Relaxed structures from a DFT study of the reaction O-AlMeCl* + H2O → O-AlCl(OH)* + CH4 (co-reactant's ligand exchange; following O-H* + AlMe2Cl → O-AlMeCl* + CH4; the grafted Al is bonded to one O and one OH of the surface) on α-cristobalite SiO2(101) with 4.9 single silanols per nm²

They can include metastable forms and reference structures, such as a clean host or a free molecule. Learned potentials proposed many of the starting structures, and made any amorphous part.

A slab (AlClH16O65Si32), relaxed in r2SCAN+rVV10 with the first 40 atoms held:
115
Lattice="12.8567 0 0 -2.0524 12.6918 0 0 0 25" pbc="T T F"
H 7.08 2.814 6
H 3.353 5.987 6
H -0.375 9.16 6
H 8.755 12.333 6
H 1.73 0.184 6.474
H 10.859 3.357 6.474
H 7.132 6.53 6.474
H 3.405 9.703 6.474
O 5.86 1.102 7.332
O 2.133 4.275 7.332
O 11.262 7.448 7.332
O 7.535 10.621 7.332
Si 6.589 2.542 7.355
Si 2.862 5.715 7.355
Si -0.866 8.888 7.355
Si 8.264 12.061 7.355
Si 2.254 0.294 7.843
O 9.266 0.518 7.774
Si 11.383 3.467 7.843
O 5.539 3.691 7.774
Si 7.656 6.64 7.843
O 1.812 6.864 7.774
Si 3.929 9.813 7.843
O 10.942 10.037 7.774
O 0 2.816 7.898
O 9.129 5.989 7.898
O 5.402 9.162 7.898
O 1.675 12.335 7.898
Si 5.232 0.017 8.345
O 2.383 1.84 8.29
Si 1.505 3.19 8.345
O 11.512 5.013 8.29
Si 10.634 6.363 8.345
O 7.785 8.186 8.29
Si 6.907 9.536 8.345
O 4.058 11.358 8.29
O 7.806 2.577 8.414
O 4.078 5.75 8.414
O 0.351 8.923 8.414
O 9.48 12.096 8.414
Si 10.774 11.237 8.848
Si 9.107 1.719 8.85
O 10.409 2.676 8.862
Si 5.378 4.891 8.854
O 6.68 5.845 8.867
Si 1.649 8.069 8.862
O 2.958 9.014 8.863
O -0.777 12.192 8.867
O 5.316 0.662 9.817
O 1.524 3.804 9.841
O 10.669 7.013 9.818
O 6.896 10.15 9.84
O 8.934 1.144 10.346
O 10.523 10.663 10.333
O 5.186 4.303 10.352
O 1.438 7.545 10.377
O 1.838 11.598 11.138
Si 4.647 0.328 11.237
O 9.227 5.329 11.208
O 0.07 2.16 11.303
Si 0.868 3.564 11.287
Si 9.997 6.754 11.255
Si 6.294 9.935 11.324
O 5.531 8.505 11.373
O 3.573 1.516 11.541
O 8.969 7.942 11.606
O -0.112 4.78 11.659
O 5.297 11.147 11.69
Si 11.075 10.82 11.845
Si 9.41 1.358 11.878
Si 5.688 4.495 11.882
Si 1.93 7.735 11.916
O -0.299 10.21 11.933
O 10.87 0.706 12.13
O 7.171 3.91 12.105
O 3.392 7.082 12.084
O 9.569 2.928 12.238
O 5.731 6.042 12.303
Si 1.204 10.668 12.325
O -1.664 12.383 12.264
O 5.746 0.395 12.412
Si 12.417 1.065 12.384
O 2.064 3.527 12.397
Si 8.717 4.293 12.35
O 11.157 6.766 12.381
Si 4.923 7.443 12.442
O 2.035 9.279 12.376
O 7.501 9.971 12.399
Si 3.397 2.663 12.639
O 8.339 0.639 12.831
O 4.673 3.612 12.817
Si -0.377 5.931 12.773
Si 8.783 9.062 12.768
O 10.084 10.025 12.838
Si 5.052 12.277 12.833
O 0.891 6.919 12.86
O 1.256 11.53 13.664
O -0.111 1.746 13.842
O 8.921 4.989 13.811
O 4.995 8.003 13.951
O 3.043 1.817 14.077
H 9.822 4.969 14.162
O -0.755 5.235 14.198
O 8.475 8.35 14.191
H 8.676 7.413 14.28
H 5.79 8.44 14.272
O 4.88 11.605 14.274
H 2.134 2.035 14.358
H -0.301 4.423 14.44
H -0.076 1.144 14.599
Al 3.363 0.067 14.835
H 4.186 11.983 14.858
O 4.899 0.128 15.589
Cl 1.635 0.136 16.104
H 5.076 0.611 16.394
